Relaxed crystal structures

KCu2Mg2V3O12 (C2/c), relaxed in r2SCAN:
{"group": "C2/c", "cell": {"a": 12.076, "b": 12.589, "c": 6.974, "beta": 112.55}, "sites": [["K", "4e", 0, 0.0074, 0.25], ["Cu", "4e", 0, 0.4948, 0.25], ["Cu", "4e", 0, 0.7327, 0.25], ["Mg", "8f", 0.213, 0.1601, 0.6221], ["V", "4e", 0, 0.2849, 0.25], ["V", "8f", 0.2344, 0.1206, 0.1184], ["O", "8f", 0.0379, 0.2088, 0.4666], ["O", "8f", 0.1092, 0.3798, 0.2676], ["O", "8f", 0.1114, 0.3894, 0.8267], ["O", "8f", 0.154, 0.1753, 0.8747], ["O", "8f", 0.1798, 0.0017, 0.6115], ["O", "8f", 0.2173, 0.1869, 0.319]]}

CuMg3O4 (C2/m), relaxed in r2SCAN:
{"group": "C2/m", "cell": {"a": 6.07, "b": 8.223, "c": 3.031, "beta": 94.76}, "sites": [["Cu", "2a", 0, 0, 0], ["Mg", "2b", 0, 0.5, 0], ["Mg", "4f", 0.25, 0.25, 0.5], ["O", "4g", 0, 0.2451, 0], ["O", "4i", 0.2649, 0, 0.447]]}

Cu3V2O8 (P21/c), relaxed in r2SCAN:
{"group": "P2_1/c", "cell": {"a": 6.225, "b": 7.924, "c": 6.448, "beta": 110.2}, "sites": [["Cu", "2a", 0, 0, 0], ["Cu", "4e", 0.2631, 0.2434, 0.3947], ["V", "4e", 0.7457, 0.1168, 0.3534], ["O", "4e", 0.4938, 0.2239, 0.2635], ["O", "4e", -0.0243, 0.2374, -0.0475], ["O", "4e", 0.248, 0.0045, 0.4324], ["O", "4e", 0.2313, 0.0103, 0.8595]]}

CuVO2 (P63/mmc), relaxed in r2SCAN:
{"group": "P6_3/mmc", "cell": {"a": 2.962, "c": 11.607}, "sites": [["V", "2a", 0, 0, 0], ["Cu", "2c", "1/3", "2/3", 0.25], ["O", "4f", "1/3", "2/3", 0.0915]]}

CuVO2 (C2/c), relaxed in r2SCAN+U:
{"group": "C2/c", "cell": {"a": 3.014, "b": 5.17, "c": 11.524, "beta": 91.38}, "sites": [["Cu", "4e", 0, 0.3282, 0.25], ["V", "4a", 0, 0, 0], ["O", "8f", 0.0016, 0.3309, 0.4093]]}

Cu3Mg5O8 (Pccm), relaxed in r2SCAN:
{"group": "Pccm", "cell": {"a": 6.05, "b": 6.031, "c": 8.219}, "sites": [["Cu", "2a", 0, 0, 0], ["Cu", "2c", 0, 0.5, 0], ["Cu", "2d", 0.5, 0, 0], ["Mg", "2b", 0.5, 0.5, 0], ["Mg", "8r", 0.2499, 0.2494, 0.2479], ["O", "2e", 0, 0, 0.25], ["O", "2f", 0.5, 0, 0.25], ["O", "2g", 0, 0.5, 0.25], ["O", "2h", 0.5, 0.5, 0.25], ["O", "4q", 0.2184, 0.7382, 0], ["O", "4q", 0.2865, 0.2421, 0]]}

KCu3O4 (P4/mmm), relaxed in r2SCANh:
{"group": "P4/mmm", "cell": {"a": 5.425, "c": 3.912}, "sites": [["K", "1d", 0.5, 0.5, 0.5], ["Cu", "1a", 0, 0, 0], ["Cu", "2f", 0, 0.5, 0], ["O", "4j", 0.2345, 0.2345, 0]]}
